Relaxed structures from a DFT study of the reaction Cl* + H* → HCl(g) (recombinative desorption) at the two atoms of one dimer (Ge-Cl and Ge-H) on otherwise clean Si(001)-2×1, with its top layer of Ge

They can include metastable forms and reference structures, such as a clean host or a free molecule. Learned potentials proposed many of the starting structures, and made any amorphous part.

A slab (ClGe16H33Si96), relaxed in r2SCAN+rVV10 with the first 64 atoms held:
146
Lattice="15.3748 0 0 0 15.3748 0 0 0 22.5" pbc="T T F"
H 1.922 0.789 6
H 5.766 0.789 6
H 9.609 0.789 6
H 13.453 0.789 6
H 1.922 3.055 6
H 5.766 3.055 6
H 9.609 3.055 6
H 13.453 3.055 6
H 1.922 4.633 6
H 5.766 4.633 6
H 9.609 4.633 6
H 13.453 4.633 6
H 1.922 6.899 6
H 5.766 6.899 6
H 9.609 6.899 6
H 13.453 6.899 6
H 1.922 8.476 6
H 5.766 8.476 6
H 9.609 8.476 6
H 13.453 8.476 6
H 1.922 10.742 6
H 5.766 10.742 6
H 9.609 10.742 6
H 13.453 10.742 6
H 1.922 12.32 6
H 5.766 12.32 6
H 9.609 12.32 6
H 13.453 12.32 6
H 1.922 14.586 6
H 5.766 14.586 6
H 9.609 14.586 6
H 13.453 14.586 6
Si 1.922 1.922 6.968
Si 5.766 1.922 6.968
Si 9.609 1.922 6.968
Si 13.453 1.922 6.968
Si 1.922 5.766 6.968
Si 5.766 5.766 6.968
Si 9.609 5.766 6.968
Si 13.453 5.766 6.968
Si 1.922 9.609 6.968
Si 5.766 9.609 6.968
Si 9.609 9.609 6.968
Si 13.453 9.609 6.968
Si 1.922 13.453 6.968
Si 5.766 13.453 6.968
Si 9.609 13.453 6.968
Si 13.453 13.453 6.968
Si 0 1.922 8.327
Si 3.844 1.922 8.327
Si 7.687 1.922 8.327
Si 11.531 1.922 8.327
Si 0 5.766 8.327
Si 3.844 5.766 8.327
Si 7.687 5.766 8.327
Si 11.531 5.766 8.327
Si 0 9.609 8.327
Si 3.844 9.609 8.327
Si 7.687 9.609 8.327
Si 11.531 9.609 8.327
Si 0 13.453 8.327
Si 3.844 13.453 8.327
Si 7.687 13.453 8.327
Si 11.531 13.453 8.327
Si 3.895 0 9.684
Si 7.677 0 9.687
Si 11.582 0 9.687
Si 15.36 0 9.686
Si 3.859 3.843 9.683
Si 7.638 3.843 9.685
Si 11.546 3.841 9.68
Si 15.329 3.843 9.683
Si 3.895 7.687 9.686
Si 7.665 7.687 9.68
Si 11.574 7.687 9.684
Si 15.362 7.687 9.686
Si 3.859 11.532 9.683
Si 7.638 11.532 9.685
Si 11.546 11.534 9.68
Si 15.328 11.532 9.683
Si 1.945 0 10.964
Si 9.636 -0.001 10.973
Si 1.901 3.845 10.965
Si 9.593 3.84 10.961
Si 1.946 7.688 10.967
Si 9.621 7.686 10.958
Si 1.902 11.531 10.965
Si 9.593 11.533 10.961
Si 5.791 0 11.12
Si 13.475 0 11.125
Si 5.741 3.844 11.119
Si 13.431 3.837 11.112
Si 5.788 7.687 11.125
Si 13.47 7.688 11.116
Si 5.741 11.531 11.119
Si 13.431 11.538 11.112
Si 1.921 1.922 12.3
Si 9.605 1.924 12.31
Si 1.925 5.765 12.304
Si 9.577 5.761 12.281
Si 1.925 9.61 12.304
Si 9.576 9.612 12.281
Si 9.605 13.448 12.309
Si 1.922 13.453 12.301
Si 5.763 1.922 12.515
Si 13.452 1.924 12.521
Si 5.771 5.76 12.52
Si 13.469 5.76 12.503
Si 5.771 9.615 12.519
Si 13.468 9.616 12.502
Si 5.764 13.453 12.515
Si 13.452 13.451 12.522
Si 11.451 5.793 13.741
Si 11.45 9.585 13.741
Si 3.768 1.795 13.793
Si 11.456 1.79 13.805
Si 0.075 2.05 13.794
Si 7.753 2.053 13.801
Si 0.077 5.634 13.797
Si 7.774 5.647 13.783
Si 3.775 5.898 13.797
Si 3.776 9.48 13.796
Si 0.077 9.738 13.796
Si 7.774 9.727 13.783
Si 0.075 13.321 13.795
Si 7.754 13.322 13.8
Si 3.769 13.583 13.794
Si 11.456 13.589 13.805
Ge 0.936 -0.001 14.603
Ge 8.614 0.001 14.603
Ge 2.912 3.848 14.606
Ge 10.528 3.799 14.635
Ge 0.94 7.686 14.602
Ge 2.913 11.53 14.606
Ge 10.528 11.58 14.635
Ge 8.298 7.688 14.915
Ge 10.793 7.689 15.035
Ge 3.318 0.002 15.408
Ge 10.997 0.002 15.412
Ge 0.528 3.841 15.411
Ge 8.151 3.856 15.421
Ge 3.322 7.689 15.415
Ge 0.529 11.531 15.411
Ge 8.151 11.52 15.421
H 11.352 7.689 16.461
Cl 7.502 7.686 16.958

A slab (ClGe16H33Si96), relaxed in r2SCAN+rVV10 with the first 64 atoms held:
146
Lattice="15.3748 0 0 0 15.3748 0 0 0 25" pbc="T T F"
H 1.922 0.789 6
H 5.766 0.789 6
H 9.609 0.789 6
H 13.453 0.789 6
H 1.922 3.055 6
H 5.766 3.055 6
H 9.609 3.055 6
H 13.453 3.055 6
H 1.922 4.633 6
H 5.766 4.633 6
H 9.609 4.633 6
H 13.453 4.633 6
H 1.922 6.899 6
H 5.766 6.899 6
H 9.609 6.899 6
H 13.453 6.899 6
H 1.922 8.476 6
H 5.766 8.476 6
H 9.609 8.476 6
H 13.453 8.476 6
H 1.922 10.742 6
H 5.766 10.742 6
H 9.609 10.742 6
H 13.453 10.742 6
H 1.922 12.32 6
H 5.766 12.32 6
H 9.609 12.32 6
H 13.453 12.32 6
H 1.922 14.586 6
H 5.766 14.586 6
H 9.609 14.586 6
H 13.453 14.586 6
Si 1.922 1.922 6.968
Si 5.766 1.922 6.968
Si 9.609 1.922 6.968
Si 13.453 1.922 6.968
Si 1.922 5.766 6.968
Si 5.766 5.766 6.968
Si 9.609 5.766 6.968
Si 13.453 5.766 6.968
Si 1.922 9.609 6.968
Si 5.766 9.609 6.968
Si 9.609 9.609 6.968
Si 13.453 9.609 6.968
Si 1.922 13.453 6.968
Si 5.766 13.453 6.968
Si 9.609 13.453 6.968
Si 13.453 13.453 6.968
Si 0 1.922 8.327
Si 3.844 1.922 8.327
Si 7.687 1.922 8.327
Si 11.531 1.922 8.327
Si 0 5.766 8.327
Si 3.844 5.766 8.327
Si 7.687 5.766 8.327
Si 11.531 5.766 8.327
Si 0 9.609 8.327
Si 3.844 9.609 8.327
Si 7.687 9.609 8.327
Si 11.531 9.609 8.327
Si 0 13.453 8.327
Si 3.844 13.453 8.327
Si 7.687 13.453 8.327
Si 11.531 13.453 8.327
Si 3.896 0 9.684
Si 7.677 0 9.688
Si 11.582 0 9.687
Si 15.36 0 9.686
Si 3.858 3.843 9.683
Si 7.638 3.843 9.685
Si 11.545 3.841 9.68
Si 15.328 3.843 9.682
Si 3.895 7.687 9.686
Si 7.665 7.687 9.68
Si 11.575 7.687 9.683
Si 15.362 7.687 9.686
Si 3.858 11.532 9.683
Si 7.638 11.532 9.685
Si 11.546 11.533 9.68
Si 15.328 11.532 9.682
Si 1.945 0 10.964
Si 9.636 -0.001 10.973
Si 1.901 3.845 10.964
Si 9.592 3.84 10.961
Si 1.945 7.688 10.967
Si 9.621 7.687 10.957
Si 1.901 11.531 10.965
Si 9.592 11.532 10.96
Si 5.791 0 11.121
Si 13.475 0 11.125
Si 5.74 3.845 11.12
Si 13.43 3.837 11.112
Si 5.788 7.687 11.125
Si 13.47 7.688 11.115
Si 5.74 11.53 11.119
Si 13.43 11.538 11.112
Si 1.921 1.923 12.299
Si 9.604 1.924 12.31
Si 1.924 5.765 12.303
Si 9.575 5.761 12.281
Si 1.924 9.611 12.304
Si 9.575 9.612 12.281
Si 9.604 13.448 12.308
Si 1.922 13.453 12.3
Si 5.762 1.922 12.515
Si 13.451 1.924 12.52
Si 5.77 5.76 12.52
Si 13.468 5.76 12.503
Si 5.77 9.615 12.519
Si 13.467 9.616 12.503
Si 5.763 13.453 12.515
Si 13.451 13.451 12.521
Si 11.45 5.794 13.741
Si 11.449 9.584 13.74
Si 3.768 1.795 13.793
Si 11.457 1.788 13.805
Si 0.074 2.05 13.794
Si 7.752 2.053 13.802
Si 0.076 5.634 13.796
Si 7.774 5.649 13.783
Si 3.774 5.897 13.796
Si 3.775 9.48 13.796
Si 0.076 9.738 13.796
Si 7.773 9.727 13.783
Si 0.074 13.321 13.795
Si 7.754 13.323 13.8
Si 3.769 13.582 13.794
Si 11.456 13.589 13.804
Ge 8.613 0.001 14.604
Ge 2.909 3.848 14.605
Ge 10.529 3.798 14.635
Ge 0.939 7.686 14.602
Ge 2.912 11.529 14.607
Ge 10.527 11.58 14.634
Ge 0.936 15.373 14.603
Ge 8.297 7.688 14.916
Ge 10.792 7.689 15.035
Ge 3.318 0.001 15.407
Ge 10.997 0.001 15.411
Ge 0.525 3.841 15.41
Ge 8.152 3.857 15.42
Ge 3.321 7.688 15.414
Ge 0.527 11.531 15.411
Ge 8.15 11.52 15.42
H 11.351 7.689 16.462
Cl 7.502 7.687 16.96
